Relaxed structures from a DFT study of Mg on C's site next to interstitial H in C (Fd-3m)

They can include metastable forms, forms that only their symmetry keeps from distorting, and reference structures, such as a clean host or a free molecule. Many lattices were held, and may come from another functional. Learned potentials proposed many of the starting structures, and made any amorphous part.

A supercell with the defect (215 C, 1 H and 1 Mg atoms, charge -1), relaxed in r2SCAN:
217
Lattice="0 0 10.6793 0 -10.6793 0 10.6793 0 0" pbc="T T T"
C 3.948 -10.317 0.39
C 0.445 -10.236 0.443
C 7.618 -10.208 0.405
C 2.227 -8.46 0.448
C 5.867 -8.398 0.39
C 9.364 -8.446 0.437
C 0.45 -6.672 0.443
C 4.01 -6.677 0.448
C 7.582 -6.656 0.44
C 2.222 -4.9 0.443
C 5.787 -4.895 0.443
C 9.349 -4.889 0.443
C 0.439 -3.119 0.443
C 3.996 -3.135 0.437
C 7.562 -3.115 0.444
C 2.206 -1.353 0.44
C 5.759 -1.388 0.406
C 9.344 -1.333 0.444
C 6.922 -9.181 1.177
C 4.731 -0.693 1.178
C 3.095 -9.359 1.344
C 10.24 -9.342 1.332
C 1.334 -7.562 1.337
C 4.909 -7.545 1.344
C 8.501 -7.523 1.343
C 3.112 -5.784 1.337
C 6.681 -5.778 1.334
C 10.245 -5.772 1.336
C 1.323 -4.015 1.336
C 4.892 -4.01 1.333
C 8.455 -4.002 1.333
C 3.073 -2.271 1.344
C 6.665 -2.229 1.329
C 10.232 -2.226 1.333
C 1.328 -0.452 1.334
C 8.458 -0.435 1.329
Mg 5.337 -9.787 1.725
C 2.218 -10.243 2.231
C 9.348 -10.232 2.224
C 0.447 -8.453 2.226
C 7.62 -8.416 2.205
C 2.207 -6.656 2.231
C 5.794 -6.668 2.231
C 9.37 -6.65 2.222
C 0.44 -4.89 2.224
C 4.004 -4.896 2.226
C 7.568 -4.891 2.225
C 2.2 -3.14 2.222
C 5.782 -3.119 2.224
C 9.345 -3.115 2.225
C 3.966 -1.391 2.206
C 0.441 -1.338 2.225
C 7.563 -1.334 2.223
C 3.959 -8.409 2.296
H 6.076 -10.526 2.881
C 1.33 -9.344 3.12
C 8.465 -9.341 3.115
C 6.68 -7.562 3.117
C 10.24 -7.558 3.116
C 3.078 -7.528 3.127
C 1.324 -5.774 3.116
C 4.894 -5.78 3.12
C 8.46 -5.778 3.115
C 3.108 -4.01 3.116
C 6.674 -4.005 3.115
C 10.232 -4.002 3.114
C 1.328 -2.23 3.115
C 4.892 -2.236 3.115
C 8.459 -2.229 3.109
C 3.112 -0.45 3.118
C 10.234 -0.445 3.115
C 6.762 -0.532 3.228
C 4.754 -9.204 3.334
C 0.443 -10.235 4.007
C 7.597 -10.244 4.04
C 2.21 -8.452 4.019
C 9.349 -8.453 4.005
C 0.443 -6.67 4.008
C 4.002 -6.66 4.019
C 7.566 -6.672 4.004
C 2.221 -4.893 4.008
C 5.785 -4.893 4.007
C 9.344 -4.891 4.006
C 0.441 -3.115 4.006
C 4.003 -3.12 4.005
C 7.564 -3.118 4.007
C 5.794 -1.368 4.04
C 2.222 -1.336 4.004
C 9.348 -1.335 4.007
C 3.972 -10.217 4.053
C 5.767 -8.422 4.052
C 3.079 -9.353 4.935
C 6.676 -9.342 4.907
C 10.237 -9.342 4.898
C 1.329 -7.561 4.901
C 8.455 -7.563 4.894
C 4.903 -7.529 4.934
C 3.111 -5.779 4.901
C 6.676 -5.78 4.899
C 10.233 -5.782 4.895
C 1.333 -4.003 4.895
C 4.892 -4.008 4.898
C 8.456 -4.004 4.895
C 3.113 -2.226 4.894
C 6.67 -2.247 4.918
C 10.233 -2.226 4.895
C 1.33 -0.446 4.899
C 4.893 -0.446 4.907
C 8.476 -0.441 4.917
C 2.204 -10.233 5.805
C 5.785 -10.235 5.791
C 9.356 -10.235 5.795
C 0.443 -8.452 5.789
C 7.566 -8.453 5.788
C 3.999 -8.449 5.801
C 2.224 -6.674 5.788
C 5.783 -6.654 5.805
C 9.345 -6.673 5.783
C 0.444 -4.894 5.785
C 4.003 -4.893 5.789
C 7.566 -4.892 5.784
C 2.223 -3.115 5.783
C 5.785 -3.126 5.795
C 9.344 -3.115 5.784
C 0.443 -1.337 5.784
C 4.003 -1.337 5.788
C 7.568 -1.339 5.793
C 1.326 -9.346 6.683
C 4.893 -9.343 6.68
C 8.459 -9.342 6.676
C 3.113 -7.563 6.682
C 6.677 -7.558 6.678
C 10.235 -7.562 6.673
C 1.334 -5.784 6.676
C 4.896 -5.776 6.683
C 8.456 -5.782 6.672
C 3.113 -4.006 6.673
C 6.674 -4.008 6.677
C 10.234 -4.004 6.674
C 1.332 -2.227 6.672
C 4.892 -2.23 6.676
C 8.456 -2.227 6.676
C 3.109 -0.447 6.678
C 6.676 -0.447 6.677
C 10.237 -0.444 6.677
C 0.443 -10.235 7.56
C 4.004 -10.237 7.564
C 7.569 -10.235 7.562
C 2.224 -8.454 7.568
C 5.787 -8.454 7.564
C 9.351 -8.451 7.56
C 0.447 -6.674 7.565
C 4.004 -6.674 7.567
C 7.569 -6.67 7.561
C 2.224 -4.897 7.565
C 5.785 -4.893 7.56
C 9.346 -4.894 7.563
C 0.444 -3.116 7.563
C 4.002 -3.121 7.56
C 7.566 -3.116 7.563
C 2.22 -1.34 7.561
C 5.785 -1.339 7.562
C 9.345 -1.337 7.563
C 6.682 -9.343 8.448
C 10.246 -9.345 8.443
C 8.463 -7.559 8.445
C 6.677 -5.773 8.443
C 4.896 -4.017 8.443
C 3.11 -2.234 8.445
C 6.675 -2.23 8.449
C 4.893 -0.452 8.448
C 1.323 -0.447 8.443
C 8.46 -0.445 8.449
C 3.112 -9.348 8.452
C 1.338 -7.565 8.456
C 4.899 -7.562 8.452
C 3.115 -5.788 8.456
C 10.237 -5.783 8.453
C 1.334 -4.007 8.453
C 8.456 -4.003 8.453
C 10.232 -2.226 8.453
C 2.204 -10.243 9.323
C 5.792 -10.242 9.335
C 9.369 -10.231 9.32
C 0.45 -8.453 9.341
C 4.009 -8.459 9.345
C 7.582 -8.449 9.324
C 2.228 -6.678 9.346
C 5.793 -6.654 9.322
C 9.35 -6.672 9.342
C 0.446 -4.896 9.343
C 4.004 -4.9 9.341
C 7.569 -4.891 9.34
C 2.222 -3.121 9.342
C 5.781 -3.139 9.32
C 9.344 -3.114 9.343
C 3.999 -1.353 9.324
C 0.442 -1.339 9.34
C 7.564 -1.335 9.342
C 4.907 -9.357 10.212
C 8.5 -9.35 10.192
C 1.334 -9.348 10.23
C 3.121 -7.571 10.24
C 10.244 -7.561 10.231
C 6.691 -7.522 10.191
C 1.338 -5.787 10.234
C 4.898 -5.783 10.23
C 8.463 -5.775 10.23
C 3.111 -4.015 10.231
C 6.675 -4.008 10.228
C 10.233 -4.004 10.232
C 4.9 -2.27 10.192
C 1.326 -2.233 10.23
C 8.453 -2.223 10.234
C 3.072 -0.462 10.191
C 6.676 -0.447 10.231
C 10.238 -0.445 10.228
